Relaxed structures: amorphous Zn45Si30W14In11 oxide

A learned potential made each cell by melting and quenching, and DFT then relaxed it at 0 K.

A cell of the glass, with its volume free (In4O62Si12W5Zn17), relaxed in r2SCAN+rVV10:
100
Lattice="10.9199 0 0 0 10.9199 0 0 0 10.9199" pbc="T T T"
O 9.127 1.494 0.06
O 3.233 1.484 0.521
W 10.46 7.497 0.542
O 8.864 8.319 0.507
O 7.227 10.362 0.473
Si 5.851 6.92 0.823
O 0.836 8.675 0.931
Si 8.184 0.677 1.012
In 3.073 3.607 1.146
Zn 7.754 3.955 1.133
O 1.875 5.611 1.066
O 4.241 6.958 1.105
O 6.508 5.509 1.327
O 3.108 9.749 1.354
Si 3.309 0.368 1.683
O 7.173 1.688 1.848
O 6.433 8.055 1.822
O 5.099 3.163 1.905
O 10.308 6.424 1.934
Si 3.049 6.306 1.978
O 8.962 10.671 2.147
O 9.296 3.6 2.178
O 4.714 0.583 2.425
W 7.752 9.216 2.38
Zn 0.463 4.894 2.457
Si 5.72 1.849 2.58
O 1.567 3.214 2.578
O 1.981 0.65 2.665
O 3.654 5.055 2.777
Zn 1.568 9.468 2.831
Zn 5.555 4.846 2.962
O 2.371 7.317 3.048
O 8.674 8.131 3.425
Si 1.367 1.915 3.511
O 6.672 10.057 3.461
Si 9.667 3.218 3.709
O 10.664 1.837 3.804
O 10.893 9.706 3.906
O 5.854 1.992 4.179
O 10.537 4.494 4.228
Zn 10.251 7.988 4.54
O 2.568 9.183 4.604
O 8.433 2.786 4.671
O 6.189 5.119 4.728
Si 2.373 7.581 4.708
Zn 5.952 0.148 4.912
O 2.132 1.8 4.93
O 0.882 7.009 5.138
In 10.258 10.809 5.448
Zn 5.385 6.591 5.608
O 3.473 6.793 5.582
In 5.597 3.429 5.742
O 7.916 10.58 5.678
O 3.632 3.817 5.758
Zn 0.386 5.276 5.908
O 6.595 8.126 5.852
Si 2.476 2.824 6.203
Zn 2.825 10.294 6.182
O 4.624 10.886 6.214
Si 8.349 2.445 6.271
O 9.533 8.756 6.32
O 1.061 3.571 6.528
O 9.586 1.461 6.653
O 6.848 1.969 6.672
W 7.699 9.135 6.783
O 0.952 10.662 6.87
O 8.618 3.847 7.02
O 10.109 5.923 7.341
O 2.54 8.53 7.272
O 2.85 1.919 7.48
Zn 5.605 0.589 7.682
Zn 0.035 2.414 7.655
O 5.08 6.725 7.659
O 5.765 4.125 7.901
W 3.275 7.075 7.943
O 2.115 5.695 8.047
Zn 10.164 7.711 8.06
Si 9.245 4.806 8.183
O 6.851 10.107 8.156
O 8.145 8.027 8.315
Si 0.816 10.456 8.502
Zn 6.74 6.5 8.66
O 0.4 1.079 9.031
O 10.328 3.836 8.981
O 10.824 9.236 8.992
O 4.958 1.619 9.205
O 8.155 5.399 9.163
O 2.301 10.409 9.255
In 2.595 1.599 9.466
W 5.527 3.33 9.461
Zn 1.106 4.937 9.54
O 3.262 7.577 9.642
Zn 7.348 9.074 9.942
O 10.857 6.546 9.993
O 4.209 4.2 10.291
O 6.201 7.45 10.268
O 7.011 3.287 10.407
Zn 10.633 2.408 10.472
O 1.533 3.245 10.451
Zn 2.515 9.031 10.623

A cell of the glass, with its volume free (In4O63Si11W6Zn17), relaxed in r2SCAN+rVV10:
101
Lattice="10.9017 0 0 0 10.9017 0 0 0 10.9017" pbc="T T T"
O 2.132 7.035 0.133
O 9.708 8.698 0.101
O 9.66 5.438 0.328
Si 2.664 1.281 0.723
O 6.723 1.843 0.729
O 4.781 6.835 0.711
Si 6.27 7.444 1.006
O 3.198 2.767 1.239
Si 3.253 6.772 1.278
O 8.907 0.076 1.465
O 7.376 6.45 1.619
W 8.575 2.235 1.665
W 9.747 9.402 1.752
O 10.348 2.173 2.012
O 3.115 5.315 1.988
O 6.044 8.716 2.031
O 2.461 0.492 2.11
W 9.561 5.712 2.124
O 8.409 3.961 2.161
O 10.167 7.397 2.156
O 0.473 9.938 2.217
O 5.549 4.277 2.288
O 2.961 7.841 2.443
W 3.985 3.615 2.695
O 0.078 4.851 2.79
Zn 2.561 9.631 2.835
Zn 0.551 0.942 2.972
O 7.594 1.66 3.164
Zn 6.638 5.561 3.31
O 4.631 2.105 3.519
O 8.992 9.149 3.454
Si 5.553 8.585 3.598
O 8.607 6.004 3.781
Zn 3.46 6.483 3.929
O 5.295 6.983 3.861
O 4.301 9.601 3.904
O 1.565 2.215 4.191
O 3.294 4.298 4.257
In 7.993 10.821 4.346
O 9.879 0.97 4.526
Zn 4.598 0.433 4.574
In 1.129 4.368 4.595
Zn 8.263 7.744 4.648
O 6.75 9.011 4.596
Zn 6.374 2.571 4.683
O 1.801 6.505 4.853
O 1.655 10.497 4.929
O 6.733 4.391 4.978
O 6.323 0.779 5.398
Si 1.78 1.16 5.405
O 10.162 3.61 5.354
Zn 8.612 4.773 5.36
Si 10.002 2.004 5.769
O 3.31 1.237 6.005
O 8.273 6.602 6.212
O 8.44 10.227 6.347
Zn 5.465 4.835 6.446
O 3.972 6.039 6.399
Si 2.35 6.273 6.406
O 0.574 1.539 6.472
O 1.428 4.939 6.712
O 10.384 8.505 6.744
In 1.363 9.339 6.693
O 8.73 1.972 6.754
O 5.139 2.987 6.785
Zn 6.754 0.452 7.25
Si 4.042 1.979 7.338
O 2.268 7.643 7.261
Si 7.904 6.205 7.74
W 9.01 9.206 7.71
O 6.31 6.01 7.936
Zn 0.019 4.735 8.002
O 8.774 4.831 8.029
O 4.794 0.746 8.154
O 2.802 2.547 8.19
Zn 4.455 6.891 8.218
O 7.037 9.433 8.19
O 1.854 10.576 8.229
Zn 1.16 1.447 8.65
O 8.642 7.436 8.593
In 8.725 2.789 8.686
O 10.784 2.96 8.773
O 9.752 10.349 8.754
O 7.07 1.563 8.903
O 4.635 8.677 8.996
Zn 3.522 10.289 9.036
O 3.174 5.683 9.054
O 0.457 6.334 9.095
Si 6.133 9.088 9.498
Zn 3.252 3.775 9.618
Si 1.796 5.915 9.907
O 4.958 3.01 9.971
Zn 9.857 7.015 10.121
W 5.75 1.424 10.205
O 6.051 10.449 10.348
O 1.593 4.418 10.535
O 6.785 7.97 10.459
O 3.871 0.668 10.689
O 1.347 1.506 10.726
O 9.008 2.6 10.772
Zn 0.154 3.128 10.805

A cell of the glass, with its volume free (In4O60Si11W5Zn17), relaxed in r2SCAN+rVV10:
97
Lattice="10.8701 0 0 0 10.8701 0 0 0 10.8701" pbc="T T T"
O 1.029 0.413 0.02
O 7.016 3.089 0.143
O 3.776 4.566 0.329
O 8.224 5.168 0.535
Zn 3.571 6.51 0.483
O 3.901 9.422 0.456
O 2.515 2.3 0.729
In 7.336 9.527 0.695
O 9.162 10.437 0.688
W 9.366 6.641 0.854
O 6.432 0.68 0.978
O 2.012 7.38 1.292
Si 3.142 3.629 1.473
O 5.232 6.701 1.456
O 10.276 8.04 1.509
Zn 0.146 3.63 1.796
Si 4.449 9.575 1.936
In 2.053 0.68 1.968
O 5.998 9.125 2.22
Zn 10.186 9.859 2.229
O 1.954 4.384 2.273
O 10.12 5.385 2.284
Zn 5.468 1.487 2.43
O 8.024 7.35 2.412
O 4.04 0.187 2.529
O 4.285 3.09 2.501
O 1.277 9.729 2.498
O 0.415 1.821 2.707
Si 1.982 8.262 2.67
W 6.354 6.84 2.834
O 3.596 8.584 2.955
O 6.702 5.13 3.199
Zn 1.146 5.702 3.432
O 9.145 2.903 3.835
Zn 5.346 3.921 3.841
O 1.478 7.445 3.934
O 9.764 10.772 3.88
O 6.407 2.206 3.976
Zn 9.295 4.905 4.01
W 10.218 1.609 4.381
O 5.704 7.424 4.416
O 0.282 4.764 4.875
Zn 4.364 8.597 4.873
O 7.109 10.779 5.214
O 0.847 2.241 5.314
O 8.409 5.66 5.468
O 5.152 4.595 5.594
W 6.432 1.5 5.677
O 3.431 9.849 5.726
O 4.651 1.633 5.87
O 9.19 8.282 5.893
Zn 8.853 10.127 5.898
O 9.409 1.289 6.043
Si 0.92 3.769 5.972
O 2.52 4.051 6.075
Zn 6.888 4.911 6.513
Si 8.782 6.862 6.541
O 7.301 2.84 6.617
Si 3.941 4.5 6.677
O 0.925 9.99 6.777
Si 2.481 9.683 7.009
O 3.83 5.978 7.271
Zn 0.086 8.34 7.326
O 0.08 3.75 7.366
O 10.125 6.566 7.447
O 7.409 6.68 7.439
O 6.117 0.43 7.511
O 2.51 8.115 7.535
Zn 9.28 2.542 7.645
O 4.446 3.545 7.875
In 4.15 1.457 7.961
O 8.587 10.12 8.012
O 3.25 10.49 8.27
Si 3.442 7.079 8.362
Si 7.188 10.7 8.554
Zn 10.312 5.113 8.694
O 2.297 2.294 8.796
O 4.818 7.728 8.923
O 10.465 1.442 8.957
O 8.705 3.977 9.015
Zn 6.699 7.113 9.191
O 0.232 8.74 9.262
O 7.634 1.099 9.506
O 6.341 5.14 9.533
Zn 4.431 9.554 9.531
O 2.589 6.558 9.627
O 6.444 9.683 9.599
Zn 4.77 3.951 9.723
In 10.021 10.345 9.673
O 5.053 1.866 9.863
W 1.024 2.003 9.98
Si 7.612 4.344 10.165
O 10.508 6.168 10.409
Zn 1.132 7.653 10.448
Si 6.501 1.645 10.556
O 0.297 3.478 10.706
O 8.083 7.66 10.674

A cell of the glass, with its volume free (In4O60Si11W5Zn17), relaxed in r2SCAN+rVV10:
97
Lattice="11.054 0 0 0 11.054 0 0 0 11.054" pbc="T T T"
O 7.144 10.679 0.085
O 2.496 1.88 0.356
Zn 2.82 9.781 0.437
O 8.522 2.784 0.717
O 5.206 1.875 0.867
O 1.246 10.542 1.005
O 0.098 6.887 1.223
W 0.896 1.5 1.314
In 10.985 8.937 1.429
O 3.81 6.44 1.5
O 0.663 3.223 1.766
W 7.551 10.474 1.808
O 3.35 3.908 1.949
W 4.056 2.275 2.196
O 9.206 9.805 2.181
O 3.295 9.044 2.295
O 7.491 0.995 2.538
Zn 8.518 2.726 2.578
O 2.725 1.068 2.737
O 6.342 9.489 2.671
Zn 1.649 4.562 2.815
O 0.035 0.968 2.922
W 3.537 7.335 2.966
O 8.745 4.554 3.26
O 2.041 6.372 3.536
O 0.62 9.174 3.455
O 5.062 2.434 3.579
O 5.066 7.135 3.837
In 2.495 10.394 3.958
Zn 10.479 10.553 4.103
O 9.096 2.083 4.387
Zn 0.644 7.498 4.44
Zn 5.571 9.083 4.352
Zn 11.047 2.331 4.487
O 1.107 3.829 4.468
O 9.936 6.836 4.704
W 8.773 5.466 4.786
O 3.07 8.475 4.755
O 4.497 10.794 4.79
O 7.147 6.07 5.129
O 6.84 0.79 5.201
O 1.164 0.118 5.376
Si 8.38 1.167 5.497
O 9.226 10.802 5.565
Si 5.357 0.668 5.811
Zn 1.568 4.206 6.213
O 9.214 4.453 6.158
O 5.888 8.504 6.167
O 4.759 2.064 6.339
Zn 5.714 6.515 6.279
Si 2.834 7.935 6.284
O 1.235 7.756 6.352
O 0.265 2.2 6.615
O 3.661 6.556 6.563
Si 1.089 0.803 6.863
O 8.391 1.947 6.928
O 3.462 9.111 7.23
O 3.086 3.755 7.315
Si 5.081 9.31 7.314
Zn 9.683 10.095 7.304
O 5.482 10.876 7.259
O 2.57 1.126 7.445
Zn 0.064 6.809 7.546
Si 3.691 2.28 7.559
Zn 10.31 3.63 7.584
O 0.543 5.022 7.593
O 0.363 10.878 7.925
O 5.915 5.594 8.033
O 9.799 8.299 7.952
Zn 3.87 5.357 8.07
Si 8.331 1.69 8.529
O 5.538 8.686 8.738
O 8.88 0.209 8.787
O 4.351 2.241 9.048
O 6.877 2.009 9.128
O 9.25 2.955 9.154
Zn 5.811 3.791 9.264
Si 9.818 8.084 9.576
Zn 10.653 0.04 9.716
In 6.824 6.535 9.681
O 11.012 6.923 9.667
O 4.121 4.811 9.924
In 5.581 0.828 10.169
O 7.406 4.591 10.178
O 8.455 7.564 10.179
O 3.191 8.17 10.237
Si 4.77 8.638 10.193
O 10.382 9.328 10.457
Si 8.784 3.801 10.601
O 4.516 10.202 10.648
Zn 2.806 3.605 10.681
Zn 3.194 6.321 10.748
O 9.992 4.842 10.852
O 1.585 5.187 10.864
O 10.795 1.394 11.023
Si 0.141 5.913 10.977
O 5.661 7.593 11

A cell of the glass, with its volume free (In4O62Si12W5Zn17), relaxed in r2SCAN+rVV10:
100
Lattice="10.9347 0 0 0 10.9347 0 0 0 10.9347" pbc="T T T"
O 0.134 0.846 0.431
O 7.769 7.842 0.395
O 2.414 4.175 0.48
Zn 10.845 2.709 0.556
Zn 9.274 6.479 0.561
O 5.076 3.053 0.705
O 0.163 6.087 0.716
O 5.457 6.542 0.681
Si 8.124 9.37 0.931
Zn 1.118 7.739 1.191
W 6.847 2.409 1.292
O 4.29 9.336 1.331
O 3.111 1.659 1.52
O 9.581 9.347 1.513
O 8.178 1.321 1.862
O 7.363 3.908 2.031
Zn 1.267 4.992 1.974
Zn 10.911 10.614 2.079
O 0.086 3.522 2.323
In 5.306 7.743 2.264
O 1.25 9.201 2.296
O 7.104 9.374 2.303
O 5.695 1.382 2.434
O 9.054 6.107 2.513
Zn 9.23 4.185 2.602
Zn 2.828 9.973 2.614
Si 4.118 1.65 2.832
O 1.708 6.516 2.971
O 3.724 0.283 3.64
O 10.887 0.85 3.565
Zn 8.971 1.045 3.631
O 6.626 6.572 3.608
O 3.938 2.959 3.724
Si 8.235 6.506 3.824
O 4.024 7.32 3.861
Si 7.513 9.327 3.921
O 8.918 2.946 4.132
Zn 0.253 2.576 4.169
Si 2.489 6.931 4.314
O 8.559 8.066 4.292
O 6.056 9.101 4.599
O 8.38 10.475 4.614
O 8.762 5.446 4.948
Zn 4.937 10.624 5.034
Zn 5.535 7.218 5.121
O 1.991 8.267 5.134
Zn 5.035 3.049 5.213
O 2.367 5.738 5.427
Zn 9.779 9.164 5.611
O 5.887 1.196 5.691
O 6.79 3.91 5.673
O 10.795 3.539 5.821
W 8.542 3.745 5.797
O 0.426 10.126 6.072
Zn 0.545 5.429 6.187
O 3.5 10.228 6.229
O 8.35 1.88 6.401
O 10.432 7.003 6.439
W 1.987 9.441 6.649
O 4.291 3.801 6.827
O 5.249 6.637 6.811
Si 6.93 1.293 6.918
Zn 3.264 5.466 7.139
O 7.882 6.566 7.231
O 9.082 8.855 7.469
O 8.986 4.043 7.599
Si 9.347 7.227 7.629
O 2.268 8.005 7.806
O 7.224 0.056 7.941
Si 6.409 6.338 7.873
O 6.162 2.262 8.017
In 10.912 3.016 8.022
O 1.248 4.703 7.955
Si 5.211 3.575 8.123
O 1.856 10.565 8.234
O 6.279 4.775 8.41
O 10.55 1.056 8.659
In 9.031 10.389 8.82
O 3.663 6.12 8.878
O 9.841 6.748 9.089
O 6.387 7.244 9.21
Si 3.08 7.556 9.218
O 4.177 3.317 9.326
Zn 8.315 4.01 9.515
O 4.093 8.771 9.637
Zn 6.421 0.685 9.688
In 0.663 5.725 9.661
W 0.966 0.075 9.841
O 10.769 9.628 9.819
O 2.044 1.872 9.94
O 10.327 3.768 9.992
O 1.904 7.395 10.321
O 4.71 0.382 10.401
O 7.375 2.371 10.438
O 7.79 10.343 10.597
O 7.782 5.443 10.67
Si 6.737 6.686 10.682
Si 3.966 9.933 10.767
W 3.362 2.766 10.904
O 2.352 10.284 10.852

A cell of the glass, with its volume free (In4O63Si11W6Zn17), relaxed in r2SCAN+rVV10:
101
Lattice="10.9044 0 0 0 10.9044 0 0 0 10.9044" pbc="T T T"
O 9.7 0.652 0.093
O 4.932 2.348 0.129
O 10.633 3.887 0.219
O 5.464 6.595 0.281
O 2.814 7.621 0.391
W 1.364 3.564 0.823
O 4.959 9.365 0.798
Zn 3.682 0.284 1.079
O 0.659 9.292 1.096
W 4.424 7.692 1.175
Zn 6.548 10.584 1.218
O 2.491 4.858 1.252
O 6.315 4.39 1.407
O 1.504 1.814 1.542
In 7.823 5.786 1.498
O 0.689 6.763 1.647
W 5.738 2.721 1.71
Zn 9.289 1.071 1.974
O 7.399 7.729 1.994
O 7.412 2.013 2.108
O 8.179 10.3 2.144
O 5.237 0.689 2.197
Si 0.208 9.335 2.633
O 0.081 0.069 2.824
O 0.649 3.997 2.762
Si 8.202 8.843 2.821
O 2.821 0.057 2.937
Si 1.49 0.932 2.94
O 4.48 3.008 2.924
O 4.462 7.355 2.928
Zn 1.636 5.701 3.015
O 9.778 8.528 3.09
O 8.649 5.126 3.225
O 9.661 2.296 3.552
O 1.255 8.934 3.796
Zn 4.459 0.396 4.006
Si 0.131 3.055 3.975
Zn 7.811 2.042 4.14
O 1.305 1.913 4.193
O 7.397 8.988 4.237
O 3.038 4.705 4.409
O 6.763 3.68 4.466
Zn 5.638 7.562 4.474
Si 7.763 4.985 4.567
O 1.671 6.729 4.7
Zn 4.743 3.517 4.813
O 7.058 6.396 4.964
O 5.214 9.818 5.169
O 7.412 0.58 5.379
O 0.129 3.848 5.386
Si 6.849 9.962 5.443
O 4.531 1.672 5.509
W 0.642 8.451 5.536
W 2.989 5.932 5.758
O 4.181 7.349 5.818
O 8.678 4.713 5.909
O 10.62 9.955 5.887
O 10.399 7.186 6.029
O 4.565 4.809 6.315
Si 9.851 3.757 6.498
O 9.372 2.192 6.566
Zn 7.984 7.097 6.692
O 1.952 8.526 6.712
Zn 3.955 9.111 6.719
O 7.226 9.078 6.763
Si 4.405 1.193 7.059
Zn 10.191 0.373 7.188
O 1.981 5.667 7.189
O 3.295 0.007 7.285
In 7.498 1.849 7.407
O 6.45 3.532 7.52
Si 5.625 4.879 7.579
O 6.481 6.252 7.623
O 5.819 0.62 7.673
Zn 0.14 6.134 7.852
O 3.814 2.393 8.019
O 10.287 4.29 7.951
O 9.251 6.986 8.233
O 8.589 0.11 8.408
O 4.7 8.725 8.625
O 0.365 0.699 8.714
In 6.631 9.776 8.693
In 2.215 1.369 8.804
O 4.732 5.099 8.945
Zn 5.544 6.975 9.206
Zn 3.078 9.301 9.439
O 8.282 2.422 9.487
O 1.232 8.776 9.596
Zn 4.167 3.501 9.69
Zn 9.327 4.04 9.65
Si 8.634 7.161 9.704
O 7.288 8.053 9.703
O 0.773 6.113 9.79
Si 8.515 0.867 9.908
O 2.228 3.069 10.182
O 2.686 0.06 10.405
O 7.092 0.157 10.362
O 8.384 5.672 10.4
Zn 0.475 10.555 10.41
O 9.761 7.848 10.7
W 0.699 7.491 10.899
